Relaxed structures from a DFT study of the aqueous cleavage of the Si-O bond of Si(OH)3-OSi(OSiH3)3 (a cluster model of SiO2) by F⁻; 3 further explicit waters

They can include metastable forms and fragments. Learned potentials proposed many of the starting structures.

The reactants' complex (1 F, 18 H, 10 O and 5 Si atoms, charge -1, singlet), relaxed in B3LYP-D4 in a continuum of water:
34
pbc="F F F"
O 0.674 -2.255 0.804
Si -0.165 -0.958 0.285
O 0.427 0.442 0.882
O -1.766 -1.114 0.545
O 0.051 -0.868 -1.339
Si 0.423 0.295 -2.412
O 1.98 0.714 -2.255
Si 3.281 0.818 -1.248
O 0.183 -0.271 -3.907
Si -0.786 -0.114 -5.234
O -0.529 1.59 -2.197
Si -0.986 2.809 -1.184
F -0.7 -0.979 4.413
O 1.285 -2.26 3.398
O -0.508 1.289 3.22
O -2.536 -2.007 2.935
H 0.934 -2.276 1.769
H 0.063 0.795 1.742
H -2.07 -1.477 1.425
H 3.354 -0.387 -0.39
H 4.492 0.907 -2.095
H 3.169 2.031 -0.407
H -2.193 -0.401 -4.866
H -0.318 -1.088 -6.244
H -0.684 1.263 -5.77
H -1.64 3.846 -2.016
H -1.947 2.299 -0.181
H 0.199 3.385 -0.508
H 0.543 -1.745 3.834
H 2.09 -1.751 3.576
H -1.401 1.656 3.142
H -0.616 0.428 3.725
H -1.834 -1.643 3.552
H -2.468 -2.971 3.008

The products' complex (1 F, 18 H, 10 O and 5 Si atoms, charge -1, singlet), relaxed in B3LYP-D4 in a continuum of water:
34
pbc="F F F"
O -2.313 -3.276 1.093
Si -0.79 -2.899 1.496
O -0.596 -1.644 2.49
O 0.115 -2.743 0.139
O -0.381 0.589 1.324
Si 0.664 0.817 0.169
O 1.681 -0.488 0.004
Si 3.27 -0.66 -0.45
O 1.639 2.121 0.334
Si 2.232 3.311 1.299
O -0.049 1.005 -1.314
Si -0.135 2.213 -2.443
F -0.279 -4.198 2.307
O -2.961 0.869 0.812
O -3.429 -1.485 -0.512
O -1.158 -1.539 -2.131
H -2.796 -2.625 0.5
H -1.983 0.792 1.025
H 0.792 -2.027 0.128
H 3.509 0.044 -1.732
H 3.514 -2.11 -0.609
H 4.159 -0.104 0.596
H 3.607 2.958 1.725
H 2.264 4.573 0.524
H 1.372 3.482 2.496
H -0.666 3.452 -1.827
H 1.207 2.482 -3.013
H -1.05 1.744 -3.508
H -3.404 0.917 1.671
H -0.496 -0.713 2.051
H -3.321 -0.627 -0.029
H -2.717 -1.466 -1.194
H -0.787 -0.653 -1.947
H -0.713 -2.111 -1.473

An intermediate (1 F, 18 H, 10 O and 5 Si atoms, charge -1, singlet), relaxed in B3LYP-D4 in a continuum of water:
34
pbc="F F F"
O 1.293 -1.134 1.736
Si -0.382 -1.244 1.634
O -1.088 -2.392 0.62
O -1.382 -0.243 2.556
O -0.396 -0.072 0.358
Si 0.744 0.454 -0.626
O 1.597 -0.739 -1.339
Si 2.652 -1.965 -1.035
O 1.783 1.483 0.094
Si 2.476 1.842 1.543
O 0.016 1.287 -1.838
Si 0.454 2.042 -3.243
F -0.383 -2.416 2.941
O -2.701 -1.683 -1.526
O -3.111 1.481 1.355
O -2.843 1.14 -1.379
H 1.697 -1.72 2.389
H -2.124 -1.92 -0.766
H -1.647 -0.628 3.404
H 1.95 -3.148 -0.49
H 3.72 -1.531 -0.105
H 3.265 -2.329 -2.336
H 3.581 0.906 1.851
H 3.033 3.212 1.419
H 1.474 1.827 2.633
H 1.052 1.061 -4.179
H -0.773 2.623 -3.829
H 1.438 3.113 -2.955
H -2.779 -0.704 -1.482
H -1.276 -3.235 1.057
H -2.5 0.844 1.805
H -3.996 1.247 1.672
H -1.888 1.267 -1.531
H -2.955 1.272 -0.407

A reactant or product on its own (12 H, 7 O and 5 Si atoms, singlet), relaxed in B3LYP-D4 in a continuum of water:
24
pbc="F F F"
O 2.499 -1.456 -1.945
Si 1.397 -1.575 -0.75
O 0.87 -3.108 -0.908
O 1.993 -1.233 0.736
O 0.191 -0.495 -0.931
Si -0.558 0.722 -0.145
O -1.749 1.291 -1.069
Si -3.353 1.244 -1.456
O 0.498 1.913 0.14
Si 2.086 2.36 0.155
O -1.168 0.174 1.251
Si -1.183 -1.044 2.364
H 2.962 -0.613 -2.066
H 0.193 -3.432 -0.294
H 2.724 -1.757 1.095
H -3.588 0.164 -2.443
H -4.153 0.99 -0.234
H -3.715 2.553 -2.042
H 2.843 1.537 -0.818
H 2.16 3.789 -0.225
H 2.641 2.169 1.515
H -0.151 -0.79 3.395
H -0.915 -2.336 1.688
H -2.525 -1.067 2.987
